Relaxed surfaces of TlYCl6 (P21/c)

Miller indices refer to the conventional cell with roughly a = 9.5 Å, b = 6.4 Å, c = 7.0 Å, beta = 96.5°. A slab's termination, or an adsorbate's site, needn't be the most stable one. Unless it was free, the lattice is the bulk crystal's, which may come from another functional.

A (100) slab (24 Cl, 4 Tl and 4 Y atoms), relaxed in r2SCAN+rVV10:
32
Lattice="6.412 0 0 0 7.0118 0 0 0 34.1386" pbc="T T F"
Cl 0.363 3.141 8.089
Cl 2.686 6.352 8.231
Tl 1.571 1.295 8.888
Cl 3.597 2.901 9.804
Cl 5.778 7.004 9.887
Cl 0.835 4.059 11.636
Cl 2.181 0.512 11.714
Y 3.121 2.918 12.358
Y 6.266 6.395 12.357
Cl 5.268 1.667 13.206
Cl 4.102 5.186 13.165
Cl 1.969 2.573 14.732
Cl 0.999 6.087 14.742
Cl 4.14 0.056 16.24
Cl 5.232 3.58 16.23
Tl 3.092 2.302 17.061
Tl 6.298 5.816 17.078
Cl 0.934 1.05 17.899
Cl 2.026 4.538 17.909
Cl 4.205 2.031 19.397
Cl 5.175 5.545 19.407
Cl 2.062 6.451 20.933
Cl 0.896 2.932 20.974
Y 3.06 1.723 21.782
Y 6.327 5.2 21.78
Cl 5.387 0.594 22.425
Cl 4.041 4.059 22.502
Cl 2.572 1.114 24.251
Cl 0.391 5.217 24.335
Tl 4.777 6.823 25.25
Cl 5.892 1.766 25.908
Cl 3.569 4.977 26.05

A (100) slab (36 Cl, 6 Tl and 6 Y atoms), relaxed in r2SCAN+rVV10 with the first 22 atoms held:
48
Lattice="6.412 0 0 0 7.0118 0 0 0 43.5579" pbc="T T F"
Cl 4.26 0.071 16.234
Cl 5.358 3.576 16.234
Tl 3.206 2.306 17.069
Tl 0 5.812 17.069
Cl 1.054 1.036 17.905
Cl 2.152 4.542 17.905
Cl 4.328 2.034 19.403
Cl 5.29 5.54 19.403
Cl 1.027 2.929 20.968
Cl 2.179 6.435 20.968
Y 3.206 1.706 21.779
Y 0 5.212 21.779
Cl 5.385 0.483 22.59
Cl 4.233 3.989 22.59
Cl 2.084 1.378 24.155
Cl 1.122 4.884 24.155
Cl 5.358 2.377 25.653
Cl 4.26 5.882 25.653
Tl 3.206 1.106 26.489
Tl 0 4.612 26.489
Cl 2.152 3.342 27.324
Cl 1.054 6.848 27.324
Cl 0.476 3.143 8.09
Cl 2.803 6.355 8.228
Tl 1.687 1.296 8.885
Cl 3.712 2.901 9.805
Cl 5.897 7.004 9.886
Cl 0.95 4.058 11.639
Cl 2.297 0.513 11.713
Y 3.236 2.917 12.36
Y 6.383 6.397 12.357
Cl 5.385 1.67 13.204
Cl 4.219 5.187 13.163
Cl 2.087 2.577 14.737
Cl 1.117 6.091 14.737
Cl 4.323 0.827 28.821
Cl 5.293 4.341 28.821
Cl 1.013 1.731 30.395
Cl 2.179 5.248 30.354
Y 3.177 0.521 31.201
Y 0.03 4.001 31.198
Cl 5.503 6.405 31.845
Cl 4.156 2.86 31.919
Cl 2.691 6.926 33.672
Cl 0.506 4.017 33.752
Tl 4.893 5.622 34.672
Cl 6.009 0.564 35.33
Cl 3.682 3.775 35.468
